Relaxed surfaces of Ca10Al6Si13N30 (P1)

Miller indices refer to the conventional cell with roughly a = 5.1 Å, b = 5.7 Å, c = 24.6 Å, alpha = 84.8°, beta = 89.7°, gamma = 90.0°. A slab's termination, or an adsorbate's site, needn't be the most stable one. Unless it was free, the lattice is the bulk crystal's, which may come from another functional.

A (001) slab (6 Al, 10 Ca, 30 N and 13 Si atoms), relaxed in r2SCAN with the first 36 atoms held:
59
Lattice="5.0246 0 0 -0.0024 5.6193 0 0 0 37.8717" pbc="T T F"
Al 2.678 0.52 12.177
Si 0.195 2.264 12.197
N 1.9 2.198 12.631
N 4.502 0.741 12.73
N 4.428 3.527 13.26
N 1.912 4.883 13.385
Si 2.68 3.334 13.672
Si 0.193 5.083 13.663
N 2.585 2.794 15.293
Ca 2.596 0.383 15.36
Ca 0.058 2.432 15.358
N 5.002 5.485 15.361
Al 2.714 3.352 17.06
Si 0.243 5.101 17.061
N 1.927 4.994 17.344
N 4.556 3.541 17.47
N 4.543 0.738 18.062
N 1.924 2.166 18.204
Si 0.24 2.304 18.534
Al 2.704 0.515 18.572
N 4.999 2.698 20.191
Ca 2.575 3.131 20.283
Ca 0.045 5.29 20.305
N 2.571 5.546 20.309
Al 0.207 2.28 21.998
Al 2.727 0.471 22.071
N 2.026 2.182 22.373
N 4.552 0.631 22.547
N 4.407 3.547 23.132
N 1.912 4.852 23.251
Si 2.688 3.287 23.506
Si 0.198 5.037 23.565
Ca 0.054 2.291 25.061
N 2.501 2.699 25.11
Ca 2.578 0.261 25.34
N 0.032 5.447 25.263
Si 2.45 3.636 7.836
N 1.627 5.029 7.953
N 4.015 3.649 8.322
N 4.096 0.959 8.42
N 1.606 2.225 8.386
Si 2.498 0.644 8.724
Si 4.921 2.322 8.81
Ca 0.009 5.152 9.834
N 2.37 0.161 10.449
Ca 2.527 3.174 10.478
N 5.016 2.704 10.601
Al 2.702 3.143 26.905
Si 0.209 4.925 26.93
N 4.575 3.319 27.185
N 1.915 4.809 27.291
N 4.421 0.525 27.948
N 1.921 1.861 28.025
Si 0.188 2.16 28.395
Si 2.659 0.287 28.46
N 4.975 2.67 29.979
N 2.524 5.369 30.044
Ca 2.488 2.811 30.268
Ca 4.988 5.219 30.258

A (013) slab (18 Al, 30 Ca, 90 N and 39 Si atoms), relaxed in r2SCAN with the first 63 atoms held:
177
Lattice="5.0246 0 0 -0.0609 28.4328 0 0 0 28.9591" pbc="T T F"
Ca -0.038 26.126 11.82
N 4.364 22.379 12.334
Si 2.418 27.524 12.325
N 4.48 16.827 12.42
Si 2.617 21.926 12.381
N 4.003 27.984 12.425
N 4.325 5.345 12.5
Ca -0.007 8.733 12.546
Al 2.641 16.275 12.492
Ca -0.005 20.017 12.477
Si 2.599 4.814 12.612
Si 2.628 10.579 12.598
N 4.346 11.033 12.627
Ca -0.016 14.354 12.663
N 2.522 20.259 12.754
N 2.241 25.862 12.759
Ca 4.952 2.821 12.921
N 2.44 8.901 12.92
N 2.51 14.483 12.884
N 2.461 3.165 13.078
N 1.595 0.363 13.389
N 1.849 22.971 13.56
N 1.831 5.993 13.663
N 1.861 17.441 13.717
N 1.851 11.604 13.806
Si 4.862 28.39 13.77
Si 0.13 22.836 13.875
Si 0.177 17.23 14.006
Al 2.613 24.654 14.014
Si 0.096 5.862 14.143
Si 0.137 11.43 14.127
Al 2.651 19.033 14.143
Si 2.506 1.765 14.175
Al 2.636 7.582 14.225
Al 2.663 13.254 14.259
N 4.075 1.216 14.502
N 4.511 7.518 14.455
N 4.492 18.779 14.517
N 4.437 24.294 14.488
N 4.489 12.928 14.642
N 4.945 27.137 15.05
N 4.938 21.588 15.095
N 4.936 16.013 15.198
N 4.84 4.905 15.44
N 4.996 10.187 15.354
Ca 2.438 27.591 15.357
Ca 2.531 21.856 15.538
Si 0.129 25.536 15.518
N 1.734 2.107 15.621
Ca 2.512 16.158 15.616
Si 0.18 19.934 15.643
Ca 2.329 4.448 15.705
N 1.864 19.637 15.696
N 1.835 25.13 15.685
Si 0.133 8.476 15.756
Ca 2.515 10.345 15.765
Al 0.144 14.249 15.771
N 1.839 8.053 15.874
N 1.963 13.878 15.881
Ca 0.02 0.591 16.635
Si 2.477 1.989 17.139
N 4.362 25.277 17.148
Si 2.615 24.824 17.195
Ca 4.97 16.817 7.408
N 4.174 25.037 7.375
Ca 4.988 5.433 7.458
Ca 0.014 11.535 7.714
N 4.472 13.875 7.663
N 4.355 19.141 7.738
N 2.258 17.282 7.813
Si 2.639 24.641 7.772
N 4.356 2.628 7.877
N 4.403 7.782 7.875
Al 2.766 13.371 7.919
Si 2.74 18.864 7.909
N 2.247 5.941 7.975
N 2.41 11.621 8.037
Si 2.789 7.494 8.106
Si 2.864 1.996 8.235
N 2.099 23.215 8.299
N 1.618 25.913 8.544
N 2.573 0.409 8.554
N 1.827 20.058 8.693
Si 4.94 25.365 8.826
N 1.812 3.141 8.929
N 1.881 8.667 8.926
N 1.822 14.529 8.921
Si 0.107 19.856 9.082
Al 2.625 21.754 9.124
Ca 0.102 0.201 9.171
Si 0.122 14.32 9.182
Si 0.148 8.469 9.255
Al 2.602 16.147 9.27
Si 2.526 27.237 9.328
Si 0.082 3.08 9.379
Al 2.62 4.746 9.361
Al 2.666 10.377 9.353
N 4.065 26.634 9.649
N 4.498 4.744 9.653
N 4.513 10.025 9.683
N 4.473 15.939 9.65
N 4.402 21.326 9.689
N 4.942 24.226 10.237
N 4.935 13.14 10.472
N -0.005 18.746 10.454
N 0.029 7.372 10.642
Si 0.13 22.59 10.636
Ca 2.427 24.532 10.557
N 4.889 2.084 10.698
Si 0.189 17.06 10.816
Ca 2.527 19.002 10.803
N 1.7 27.675 10.783
Al 0.14 11.341 10.902
Ca 2.475 13.276 10.854
N 1.874 16.721 10.872
N 1.819 22.151 10.876
Ca 2.362 1.604 11.038
Si 0.149 5.658 10.952
Ca 2.514 7.51 11.047
N 1.969 10.919 11.042
N 1.852 5.194 11.058
Ca -0.04 22.891 17.127
Ca 4.989 11.65 17.243
N 4.066 2.43 17.348
N 4.313 8.232 17.302
Al 2.633 19.216 17.35
N 4.493 19.78 17.255
Si 2.579 7.721 17.433
Si 2.619 13.467 17.417
N 4.336 13.922 17.426
Ca 4.974 17.298 17.373
N 2.511 23.14 17.526
N 2.231 0.337 17.577
Ca 4.925 5.711 17.602
N 2.47 11.759 17.648
N 2.477 17.403 17.681
N 2.409 6.084 17.941
N 1.623 3.272 18.3
N 1.863 25.842 18.409
N 1.828 8.9 18.527
Si 4.954 2.876 18.683
N 1.838 14.456 18.666
N 1.905 20.372 18.661
Si 0.126 25.745 18.656
Al 2.631 27.566 18.828
Si 0.081 8.675 18.917
Si 0.099 14.345 18.928
Si 0.202 20.132 18.858
Al 2.676 22.039 19.038
Si 2.503 4.703 19.103
Al 2.644 10.577 19.077
Al 2.639 16.206 19.102
N 4.471 27.278 19.107
N 4.14 4.221 19.298
N 4.52 10.323 19.294
N 4.54 21.742 19.328
N 4.469 15.854 19.38
Si 0.456 0.015 19.903
N 5.017 1.61 19.945
N 4.759 24.57 19.877
N 4.873 18.863 19.955
N 4.791 7.49 20.053
N 4.776 13.091 20.114
Si 0.364 23.02 20.065
Si 0.344 11.522 20.165
Ca 2.55 2.034 20.281
Al 0.31 17.133 20.331
Ca 2.27 7.381 20.382
Ca 2.544 19.008 20.546
N 1.923 22.855 20.543
N 1.875 27.974 20.484
N 1.897 11.271 20.623
Ca 2.513 25.135 20.612
N 2.009 5.102 20.683
Ca 2.508 13.588 20.778
N 2.004 16.769 20.752
Ca 4.78 5.39 21.073

A (01-2) slab (18 Al, 30 Ca, 90 N and 39 Si atoms), relaxed in r2SCAN with the first 59 atoms held:
177
Lattice="5.0246 0 0 -0.0491 27.8199 0 0 0 28.7018" pbc="T T F"
N 4.028 16.877 12.431
N 4.449 11.491 12.71
Si 2.46 17.435 12.742
N 4.496 0.234 12.794
Al 2.625 12.082 12.784
Al 2.671 0.729 12.884
N 4.502 5.988 12.873
Al 2.66 6.439 12.906
Ca 0.004 8.374 12.922
N 4.466 22.79 12.94
Al 2.592 23.021 12.88
Ca 5.016 2.661 13.036
Ca 4.998 14.718 12.958
Ca 4.905 19.049 13.027
Ca 4.973 25.051 13.033
N 2.253 13.773 13.2
N 2.517 2.534 13.258
N 2.531 8.255 13.27
N 2.414 19.086 13.403
N 2.396 24.811 13.367
N 1.688 16.354 13.762
N 1.847 10.874 14.034
N 1.795 21.831 14.114
N 1.873 5.397 14.207
N 1.921 27.458 14.237
Si 0.141 11.222 14.301
Si 0.189 5.593 14.437
Si 2.43 14.982 14.421
Si 0.089 22.144 14.421
Si 2.627 9.414 14.526
Al 0.102 27.738 14.503
Al 2.648 3.771 14.612
Si 2.552 20.316 14.597
Si 2.583 25.931 14.657
N 4.374 9.682 14.894
N 4.015 15.126 14.87
N 4.278 20.679 15
N 4.487 4.11 15.054
N 4.302 26.133 15.065
N 4.956 12.43 15.452
N 4.948 6.896 15.594
N 4.943 1.298 15.742
N 4.951 23.349 15.7
Ca 2.282 17.456 15.83
Si 4.874 14.165 15.895
Ca 2.54 6.647 16.048
N 1.858 8.917 16.021
Ca 2.449 12.392 15.999
Ca 2.471 23.073 16.042
Ca 2.519 1.009 16.077
Si 0.139 8.577 16.062
N 1.546 14.699 16.055
N 4.793 17.914 16.093
N 1.784 19.997 16.144
Si 0.184 2.94 16.197
N 1.868 3.296 16.235
Si 0.093 25.035 16.16
N 1.807 25.399 16.15
Si 0.05 19.516 16.271
N 4.08 19.746 7.153
Ca 0.012 17.696 7.638
Ca 4.946 11.342 7.772
Ca 0.001 0.099 7.879
N 4.537 3.013 7.858
N 4.359 14.105 7.864
Ca 0.026 5.345 7.95
N 4.493 8.94 8.004
Si 2.753 20.101 8.004
Al 2.714 14.744 8.147
N 4.496 25.531 8.089
Al 2.827 3.43 8.197
Al 2.756 9.263 8.202
Al 2.75 25.763 8.246
N 2.323 10.998 8.307
N 2.389 5.151 8.386
N 2.018 16.369 8.352
N 2.244 27.453 8.497
Ca 0.119 21.107 8.707
N 1.689 19.089 8.821
N 2.539 21.623 8.752
N 1.838 8.09 9.204
N 1.787 13.578 9.232
N 1.839 24.472 9.199
N 1.975 2.301 9.359
Si 0.145 8.348 9.449
Si 0.062 13.9 9.381
Si 2.364 17.611 9.441
Al 0.148 2.644 9.537
Si 0.121 24.867 9.489
Al 2.625 6.467 9.618
Si 2.566 12.077 9.594
Si 2.628 0.772 9.727
N 4.027 17.715 9.743
Si 2.637 23.009 9.726
N 4.335 12.3 9.976
N 4.372 0.93 10.071
N 4.477 6.781 10.051
N 4.343 23.357 10.126
N 4.904 15.09 10.617
N 4.981 9.508 10.812
N 4.969 3.961 10.912
Si 4.853 16.821 10.91
N 0.003 25.987 10.884
Ca 2.325 20.147 10.974
Ca 2.505 9.29 11.128
Si 0.129 11.217 11.13
N 1.847 11.586 11.13
Ca 2.39 15.031 11.109
N 1.533 17.437 11.126
N 4.852 20.635 11.145
Ca 2.498 3.758 11.152
Si 0.178 5.652 11.231
Ca 2.482 25.815 11.15
Si 0.112 27.714 11.216
N 1.87 0.274 11.258
N 1.859 6.057 11.31
N 1.815 22.691 11.262
Si 0.085 22.264 11.369
N 4.039 14.173 17.387
Ca 5.011 5.605 17.644
N 4.459 8.763 17.663
Al 2.633 9.384 17.701
Si 2.454 14.702 17.736
Ca 4.872 16.388 17.735
N 4.505 3.245 17.803
Al 2.652 3.704 17.846
N 4.454 20.125 17.836
Al 2.575 20.358 17.8
Ca 4.938 22.394 17.817
N 4.455 25.25 17.761
Ca 4.935 27.712 17.756
Al 2.606 25.778 17.869
Ca -0.012 12.168 17.955
N 2.498 5.53 18.092
N 2.388 11.127 18.077
N 2.362 16.399 18.2
N 2.395 22.17 18.22
N 2.423 27.598 18.179
N 1.815 13.659 18.932
N 1.854 8.147 19.015
N 1.774 19.175 19.022
N 1.901 2.685 19.215
Si 0.115 8.39 19.225
Si 0.052 19.427 19.283
N 1.965 24.717 19.341
Si 0.192 2.846 19.353
Si 2.604 6.593 19.408
Si 2.481 17.584 19.416
Si 2.47 12.145 19.477
Al 0.116 24.975 19.5
Al 2.663 0.995 19.554
Si 2.586 23.113 19.643
N 4.373 6.837 19.723
N 4.225 17.952 19.742
N 4.524 1.302 19.863
N 4.053 12.242 20.109
N 4.331 23.317 20.067
N 4.795 4.074 20.522
N 4.789 9.446 20.532
Si 0.065 11.117 20.613
Si 0.38 0.128 20.727
Si 0.219 5.696 20.718
N 4.781 20.49 20.659
Si 0.26 22.075 20.714
N 4.808 26.377 20.679
N 1.87 5.998 20.854
N 1.646 11.485 20.885
Si 0.072 16.868 20.863
N 1.71 17.298 20.922
Ca 2.243 14.795 21.044
N 1.857 22.352 21.034
Ca 2.414 9.318 21.054
N 1.921 0.477 21.205
Ca 2.519 3.726 21.206
Ca 2.437 19.899 21.199
Ca 2.522 26.054 21.211
N 4.493 15.467 21.364

A (011) slab (12 Al, 20 Ca, 60 N and 26 Si atoms), relaxed in r2SCAN with the first 45 atoms held:
118
Lattice="5.0246 0 0 -0.0562 24.6002 0 0 0 26.2179" pbc="T T F"
N 1.856 2.933 11.005
Ca -0.011 5.911 11.029
Ca 2.538 10.908 11.046
N 4.444 13.562 11.034
Si 0.142 2.648 11.231
N 2.515 5.943 11.282
N 1.788 23.457 11.517
Al 2.646 7.745 11.624
Si 0.082 23.892 11.574
N 4.484 8.282 11.774
N 1.541 18.135 11.785
N 5 1.023 11.875
Si 4.869 17.612 11.977
Al 2.668 4.274 12.067
Ca 2.52 1.008 12.314
N 4.493 3.825 12.291
Ca 4.898 20.579 12.317
N 1.842 13.862 12.463
Si 0.136 14.301 12.468
N 2.407 20.834 12.595
N 4.952 15.958 12.664
Si 2.545 22.535 12.812
N 4.271 23.067 12.917
Ca -0.001 11.195 13.075
Ca 2.445 16.256 13.125
N 4.021 18.484 13.143
Si 2.452 19.117 13.057
N 1.866 8.339 13.207
Si 0.182 8.032 13.39
N 2.527 11.309 13.424
Si 2.622 12.99 13.733
N 1.968 4.214 13.804
Al 0.149 4.598 13.848
N 4.369 13.425 13.867
N 4.941 6.445 14.011
Al 2.655 9.637 14.222
N 1.777 23.208 14.242
Ca 5.02 1.566 14.285
Ca 2.517 6.415 14.453
N 4.497 9.257 14.466
N 1.681 18.865 14.522
Si 0.043 22.9 14.632
N 2.442 1.575 14.696
Ca -0.034 17.074 14.861
Si 2.63 3.245 15.056
Ca 0.036 10.482 7.345
N 1.792 7.628 7.502
N 2.371 10.61 7.756
N 2.007 3.516 8.23
Si 0.349 7.303 8.185
Si 2.798 12.062 8.446
N 4.402 12.434 8.372
Al 2.58 8.923 8.53
Ca 0.134 0.617 8.616
Al 0.333 3.946 8.559
N 4.975 5.734 8.6
Ca 4.816 18.459 8.605
Ca 2.631 5.695 8.709
N 1.656 22.527 8.684
N 2.08 18.329 8.819
N 4.435 8.577 8.858
N 2.432 0.828 9.215
Si 2.623 2.478 9.448
Si 0.233 22.108 9.392
N 4.376 2.845 9.641
N 1.864 12.765 9.647
Al 2.54 23.699 9.745
Si 0.14 12.489 9.911
Ca 2.378 20.285 9.859
N 4.787 20.624 9.863
N 4.393 23.473 10.051
Si 2.438 17.387 10.181
N 1.852 8.766 10.255
Si 0.185 9.157 10.428
N 2.121 15.788 10.429
N 4.073 17.706 10.535
N -0.005 10.851 10.634
Al 2.654 14.179 10.732
N 4.339 3.64 15.282
N 1.878 13.455 15.263
Ca 2.39 21.015 15.253
N 4.83 21.429 15.308
Al 2.596 24.47 15.346
Si 0.15 13.158 15.418
N 4.465 24.27 15.504
N 2.356 16.489 15.659
Si 2.323 18.144 15.91
N 1.875 9.626 15.955
Si 0.147 9.874 16.004
N 4.881 11.595 16.02
Al 2.646 14.822 16.326
N 4.463 14.374 16.472
N 1.844 3.647 16.615
N 3.723 18.868 16.627
Ca 2.583 11.728 16.82
Si 0.108 3.363 16.876
N 2.515 6.69 16.917
Al 2.855 8.466 16.936
Si 0.126 -0.002 17.108
Ca 0.145 6.723 17.065
N 1.804 24.175 17.091
N 4.503 9.001 17.309
N 4.996 1.693 17.383
Al 2.87 4.987 17.355
N 1.356 18.71 17.523
Ca 0.037 21.267 17.546
Si 0.335 15.146 17.653
N 2.464 21.347 17.785
Ca 2.579 1.752 17.947
N 4.482 4.517 17.937
N 1.866 14.667 18.02
Si 4.75 18.254 17.954
Si 2.751 19.658 17.997
Si 2.74 23.027 18.001
N 4.316 23.512 18.186
N 4.762 16.572 18.273
Ca 2.424 16.775 18.936
N 3.832 19.067 19.16
